Relaxed point defects in Mn2CoNiGe2 (P21/m)

Each is one defect in a periodic cell, named by the atoms that it adds and removes. Nearby atoms may have rearranged, and its site needn't be the most stable one. Unless it was free, the lattice is the bulk crystal's, which may come from another functional.

One Co vacancy (Co11Ge24Mn24Ni12, net moment 96 μB), relaxed in r2SCAN:
71
Lattice="-5.9547 3.8444 6.878 -6.0249 -3.8444 -6.9765 0.0351 -7.6889 6.9273" pbc="T T T"
Co -7.012 -4.839 -3.966
Ge -7.204 -2.888 -2.804
Mn -6.061 -8.636 -1.445
Mn -6.059 -4.853 -1.45
Mn -6.071 -0.929 -1.431
Ge -4.457 -2.89 -0.915
Ge -4.394 -6.746 -0.818
Ni -7.956 -2.894 -0.565
Ni -8.057 -6.728 -0.505
Ni -2.113 -2.891 -0.483
Ni -3.944 -4.789 0.387
Ni -3.962 -0.986 0.386
Ni -9.988 -0.942 0.397
Ge -7.578 -8.65 0.73
Ge -7.571 -4.811 0.735
Ge -7.619 -0.963 0.733
Ge -1.602 -0.968 0.751
Mn -5.931 -2.878 1.349
Mn -5.944 -10.576 1.363
Mn -5.895 -6.772 1.356
Mn -8.918 -2.855 2.041
Mn -2.93 -6.752 2.109
Mn -8.88 -6.725 2.059
Mn -2.908 -2.88 2.088
Mn -8.887 0.951 2.058
Mn -2.893 0.955 2.12
Ge -10.594 -4.786 2.585
Ge -4.61 -4.819 2.626
Ge -4.608 -0.963 2.635
Ge -10.628 -0.822 2.708
Ge -4.629 -8.798 2.757
Co -6.964 -8.62 2.977
Co -6.928 -4.822 2.979
Co -0.939 -4.793 3.019
Co -6.947 -0.965 2.987
Co -5.01 -6.77 3.832
Co -5.012 -2.894 3.835
Co -11.009 -2.842 3.793
Co -5.014 0.96 3.847
Ge -7.348 -6.719 4.199
Ge -1.341 -6.708 4.234
Ge -7.335 -2.901 4.18
Ge -1.374 -2.894 4.237
Ge -7.353 0.96 4.193
Mn -9.014 -8.684 4.724
Mn -9.052 -4.801 4.726
Mn -9.012 -1.015 4.738
Mn -3.021 -8.601 4.789
Mn -3.075 -4.818 4.758
Mn -3.034 -0.918 4.752
Mn -6.033 -4.807 5.496
Mn -6.006 -0.952 5.47
Mn -6.009 2.881 5.477
Ge -10.359 -6.728 6.036
Ge -4.38 -6.72 6.099
Ge -4.367 -2.876 6.081
Ge -4.316 0.974 6.097
Ni -8.019 -6.723 6.424
Ni -7.999 -2.891 6.427
Ni -2.038 -6.718 6.468
Ni -9.939 -4.826 7.328
Ni -3.901 -4.793 7.33
Ni -3.889 -0.96 7.326
Ge -7.578 -4.813 7.683
Ge -7.548 -0.951 7.653
Mn -5.888 -6.73 8.267
Mn -5.896 -2.888 8.276
Mn -5.859 1.002 8.271
Ge -4.561 -4.803 9.572
Co -6.899 -4.802 9.923
Co -4.975 -2.869 10.764
